Relaxed structures: I4/mmm Ca4P2O(001) on P3221 SiO2(01-11)

5 cells of Ca4P2O(001) on 3 of SiO2(01-11), with [120] along [10-1-1]; the film is strained by +3.1% and −3.5% in the plane and +0.3% along its normal. The learned potential PET-MAD placed the film on the substrate, for up to three pairs of terminations. DFT then relaxed up to 6 Å on each side of the interface, with the rest of the substrate held and the rest of the film rigid, and the same atoms of each slab alone.

The interface (60 Ca, 123 O, 30 P and 54 Si atoms), relaxed in r2SCAN+rVV10:
267
Lattice="7.311 6.8404 0 -7.311 6.8404 0 0 0 53.76" pbc="T T F"
O -1.329 5.478 6.585
O 3.545 5.478 6.585
O 1.108 12.318 6.585
O -3.066 3.472 7.384
O 1.808 3.472 7.384
O -0.629 10.313 7.384
Si -2.143 4.816 7.699
Si 2.731 4.816 7.699
Si 0.294 11.656 7.699
O -0.113 1.616 7.849
O -2.55 8.456 7.849
O 2.324 8.456 7.849
Si 1.31 2.265 8.269
Si -1.127 9.106 8.269
Si 3.747 9.106 8.269
O -5.008 7.83 8.398
O -0.134 7.83 8.398
O 4.74 7.83 8.398
O -3.228 5.864 8.488
O 1.646 5.864 8.488
O -0.791 12.705 8.488
Si -3.504 7.403 8.555
Si 1.37 7.403 8.555
Si 6.244 7.403 8.555
O -1.294 4.306 9.057
O 3.58 4.306 9.057
O 1.143 11.146 9.057
O 1.1 2.708 9.83
O -1.337 9.549 9.83
O 3.537 9.549 9.83
O -0.722 0.84 10.5
O -3.159 7.68 10.5
O 1.715 7.68 10.5
Si -1.28 4.703 10.588
Si 3.594 4.703 10.588
Si 1.157 11.543 10.588
O -5.162 5.973 10.872
O -0.288 5.973 10.872
O 4.586 5.973 10.872
Si 0.173 2.236 11.022
Si -2.264 9.077 11.022
Si 2.61 9.077 11.022
O -2.695 5.136 11.223
O 2.179 5.136 11.223
O -0.258 11.976 11.223
Si -3.714 6.329 11.442
Si 1.16 6.329 11.442
Si 6.034 6.329 11.442
O -0.857 3.386 11.451
O -3.294 10.226 11.451
O 1.58 10.226 11.451
O 1.107 1.922 12.278
O -1.33 8.762 12.278
O 3.544 8.762 12.278
O -3.767 6.646 13.018
O 1.107 6.646 13.018
O 5.981 6.646 13.018
Si 1.132 2.183 13.873
Si -1.305 9.024 13.873
Si 3.569 9.024 13.873
O -0.762 5.115 14.022
O 4.112 5.115 14.022
O 1.675 11.955 14.022
O -2.782 3.445 14.194
O 2.092 3.444 14.194
O -0.345 10.285 14.194
Si -4.701 6.402 14.309
Si 0.173 6.402 14.309
Si 5.047 6.402 14.309
O -0.345 2.519 14.424
O -2.782 9.36 14.424
O 2.092 9.36 14.424
O -5.636 7.689 14.596
O -0.762 7.689 14.596
O 4.112 7.689 14.596
Si -1.305 3.78 14.744
Si 3.569 3.78 14.744
Si 1.132 10.621 14.744
O -3.767 6.158 15.599
O 1.107 6.158 15.599
O 5.981 6.158 15.599
O -1.33 4.042 16.34
O 3.544 4.042 16.34
O 1.107 10.882 16.34
Si -3.742 6.419 17.195
Si 1.132 6.419 17.195
Si 6.006 6.419 17.195
O 1.675 2.51 17.343
O -0.762 9.351 17.343
O 4.112 9.351 17.343
O -0.345 0.84 17.515
O -2.782 7.68 17.515
O 2.092 7.68 17.515
Si -2.264 3.797 17.63
Si 2.61 3.797 17.63
Si 0.173 10.638 17.63
O -5.219 6.755 17.745
O -0.345 6.755 17.745
O 4.529 6.755 17.745
O -3.199 5.085 17.918
O 1.675 5.085 17.918
O -0.762 11.925 17.918
Si 1.132 1.176 18.066
Si -1.305 8.016 18.066
Si 3.569 8.016 18.066
O -1.33 3.553 18.921
O 3.544 3.553 18.921
O 1.107 10.393 18.921
O 1.107 1.437 19.661
O -1.33 8.277 19.661
O 3.544 8.277 19.661
Si -1.286 3.879 20.499
Si 3.587 3.866 20.487
Si 1.154 10.732 20.502
O -0.334 5.166 20.733
O 4.526 5.161 20.669
O -3.12 6.845 20.744
O 1.706 6.817 20.721
O -5.177 5.157 20.75
O 6.501 6.829 20.813
Si 0.182 1.25 20.985
O 2.092 4.176 20.987
Si -2.192 8.138 21.009
Si 2.633 8.113 20.983
O -2.756 4.221 21.063
O -0.319 11.083 21.055
O 1.705 9.408 21.242
O -0.692 2.584 21.256
Si 1.141 5.436 21.321
O -3.125 9.433 21.277
Si -3.722 5.488 21.371
Si -1.369 12.269 21.392
O -6.231 7.828 22.306
O 3.552 7.948 22.313
O -1.188 8.042 22.295
O 1.102 5.562 22.907
O -3.798 5.772 22.941
O 5.646 5.434 22.963
Si -6.047 8.018 23.891
Si -1.057 8.105 23.9
Si 3.752 8.14 23.897
O 1.735 10.986 23.964
O 2.338 2.372 24.104
O -2.45 2.4 24.265
Si -4.563 5.377 24.314
Si 0.47 5.399 24.369
O -0.505 4.105 24.508
Si 5.101 5.371 24.485
O -0.589 6.668 24.485
O -5.559 6.666 24.635
O 4.116 6.706 24.601
O -2.52 8.259 24.609
O -0.147 9.285 24.556
O -0.089 1.512 24.728
O 2.361 8.567 24.683
O -3.02 10.789 24.79
Si -3.706 9.322 25.11
Si 1.341 9.864 25.066
Si -1.127 2.749 25.169
O 1.63 5.409 25.431
O -3.552 5.064 25.462
O -0.967 12.184 25.458
Ca -2.161 6.387 26.301
Ca 2.558 7.175 26.526
Ca -7.195 6.759 26.721
Ca -1.422 10.285 26.72
P -4.077 8.641 27.204
P 1.369 10.56 27.195
Ca 1.502 4.222 27.267
P -1.195 2.717 27.367
P 4.322 5.514 27.879
P 0.086 6.835 27.857
Ca -3.593 3.447 29.01
O -7.148 6.835 29.356
Ca -2.066 7.566 29.568
Ca 5.133 7.571 29.56
Ca 0.799 8.931 29.608
Ca 0.749 2.074 29.667
O 1.501 4.115 29.706
Ca -0.714 4.853 29.7
O -2.916 5.476 29.721
Ca -5.027 6.134 29.701
Ca -3.575 10.326 29.697
Ca -0.762 11.696 29.699
Ca 2.245 6.247 29.779
O 3.026 8.344 29.829
O -1.399 9.627 29.851
P -1.401 2.778 31.652
P 4.448 5.515 31.652
P 0.061 6.883 31.652
P -4.326 8.251 31.652
P 1.523 10.987 31.652
Ca 1.522 4.146 32.21
Ca -2.865 5.514 32.21
Ca -7.252 6.882 32.21
Ca 2.984 8.25 32.21
Ca -1.403 9.618 32.21
Ca -1.403 2.778 34.519
Ca 4.446 5.514 34.519
Ca 0.059 6.882 34.519
Ca -4.328 8.25 34.519
Ca 1.521 10.986 34.519
P 1.521 4.146 35.078
P -2.865 5.513 35.078
P -7.252 6.882 35.078
P 2.984 8.25 35.078
P -1.403 9.618 35.078
Ca 0.79 2.094 37.13
O -1.404 2.778 37.128
Ca -3.597 3.462 37.13
Ca -0.672 4.83 37.128
O 4.445 5.515 37.128
Ca -5.059 6.198 37.128
Ca 2.252 6.198 37.13
O 0.059 6.883 37.128
Ca -2.134 7.566 37.13
Ca 5.176 7.566 37.128
O -4.328 8.251 37.128
Ca 0.79 8.934 37.128
Ca -3.597 10.303 37.128
O 1.521 10.987 37.128
Ca -0.672 11.671 37.13
P 1.523 4.146 39.181
P -2.864 5.515 39.181
P -7.25 6.883 39.181
P 2.985 8.251 39.181
P -1.401 9.619 39.181
Ca -1.403 2.778 39.739
Ca 4.446 5.514 39.739
Ca 0.06 6.882 39.739
Ca -4.327 8.25 39.739
Ca 1.522 10.986 39.739
Ca 1.521 4.146 42.047
Ca -2.865 5.514 42.047
Ca -7.252 6.882 42.047
Ca 2.983 8.25 42.047
Ca -1.403 9.618 42.047
P -1.403 2.777 42.606
P 4.446 5.513 42.606
P 0.059 6.882 42.606
P -4.328 8.25 42.606
P 1.521 10.986 42.606
Ca 0.789 2.092 44.66
Ca -3.598 3.46 44.66
O 1.52 4.145 44.727
Ca -0.674 4.829 44.691
O -2.867 5.513 44.727
Ca -5.06 6.197 44.691
Ca 2.251 6.197 44.66
O -7.254 6.881 44.727
Ca -2.136 7.565 44.66
Ca 5.175 7.565 44.691
O 2.982 8.249 44.727
Ca 0.789 8.933 44.691
O -1.405 9.617 44.727
Ca -3.598 10.301 44.691
Ca -0.674 11.669 44.66
P -1.405 2.776 46.743
P 4.444 5.513 46.743
P 0.057 6.881 46.743
P -4.33 8.249 46.743
P 1.519 10.985 46.743
Ca 1.519 4.152 47.19
Ca -2.868 5.52 47.19
Ca -7.255 6.888 47.19
Ca 2.981 8.256 47.19
Ca -1.406 9.624 47.19

The strained slab of I4/mmm Ca4P2O(001) alone (60 Ca, 15 O and 30 P atoms), relaxed in r2SCAN+rVV10:
105
Lattice="7.311 6.8404 0 -7.311 6.8404 0 0 0 33.6" pbc="T T F"
Ca 1.523 4.134 6.763
Ca -2.854 5.508 6.764
Ca -7.247 6.872 6.764
Ca 2.998 8.243 6.764
Ca -1.39 9.61 6.763
P -1.392 2.768 7.203
P 4.46 5.505 7.203
P 0.068 6.871 7.203
P -4.317 8.24 7.204
P 1.531 10.975 7.204
O 1.531 4.136 9.198
Ca -0.662 4.82 9.247
O -2.855 5.504 9.202
Ca -5.049 6.188 9.245
O -7.242 6.872 9.204
Ca 5.188 7.557 9.248
O 2.994 8.24 9.2
Ca 0.8 8.922 9.246
O -1.393 9.608 9.202
Ca -3.586 10.294 9.243
Ca 0.803 2.083 9.278
Ca -3.588 3.453 9.277
Ca 2.264 6.188 9.274
Ca -2.126 7.557 9.277
Ca -0.661 11.66 9.278
P -1.392 2.768 11.325
P 4.457 5.504 11.325
P 0.07 6.872 11.325
P -4.316 8.24 11.325
P 1.532 10.976 11.325
Ca 1.531 4.135 11.883
Ca -2.856 5.503 11.883
Ca -7.242 6.872 11.883
Ca 2.993 8.24 11.883
Ca -1.393 9.608 11.883
Ca -1.394 2.768 14.192
Ca 4.455 5.504 14.192
Ca 0.068 6.872 14.192
Ca -4.318 8.24 14.192
Ca 1.531 10.976 14.192
P 1.531 4.135 14.751
P -2.856 5.503 14.751
P -7.243 6.871 14.751
P 2.993 8.239 14.751
P -1.394 9.607 14.751
Ca 0.799 2.084 16.803
O -1.394 2.768 16.802
Ca -3.587 3.452 16.803
Ca -0.663 4.82 16.802
O 4.455 5.504 16.802
Ca -5.05 6.188 16.802
Ca 2.262 6.188 16.803
O 0.068 6.872 16.802
Ca -2.125 7.556 16.803
Ca 5.186 7.556 16.802
O -4.319 8.24 16.802
Ca 0.799 8.924 16.802
Ca -3.588 10.292 16.802
O 1.53 10.976 16.802
Ca -0.663 11.66 16.803
P 1.532 4.136 18.854
P -2.854 5.504 18.854
P -7.241 6.872 18.854
P 2.995 8.24 18.854
P -1.392 9.608 18.854
Ca -1.393 2.767 19.412
Ca 4.455 5.503 19.412
Ca 0.069 6.872 19.412
Ca -4.318 8.24 19.412
Ca 1.531 10.976 19.412
Ca 1.531 4.136 21.721
Ca -2.856 5.504 21.721
Ca -7.243 6.872 21.721
Ca 2.993 8.24 21.721
Ca -1.394 9.608 21.721
P -1.394 2.767 22.28
P 4.455 5.503 22.28
P 0.068 6.871 22.28
P -4.318 8.239 22.28
P 1.531 10.975 22.28
Ca 0.798 2.082 24.333
Ca -3.589 3.45 24.333
Ca 2.26 6.186 24.333
Ca -2.127 7.554 24.333
Ca -0.664 11.658 24.333
O 1.529 4.135 24.401
Ca -0.664 4.819 24.364
O -2.858 5.503 24.401
Ca -5.051 6.187 24.364
O -7.245 6.871 24.401
Ca 5.184 7.555 24.364
O 2.991 8.239 24.401
Ca 0.798 8.923 24.364
O -1.396 9.607 24.401
Ca -3.589 10.291 24.364
P -1.396 2.766 26.416
P 4.453 5.502 26.416
P 0.066 6.87 26.416
P -4.32 8.239 26.416
P 1.528 10.975 26.416
Ca 1.528 4.142 26.864
Ca -2.859 5.51 26.864
Ca -7.245 6.878 26.864
Ca 2.99 8.246 26.864
Ca -1.396 9.614 26.864
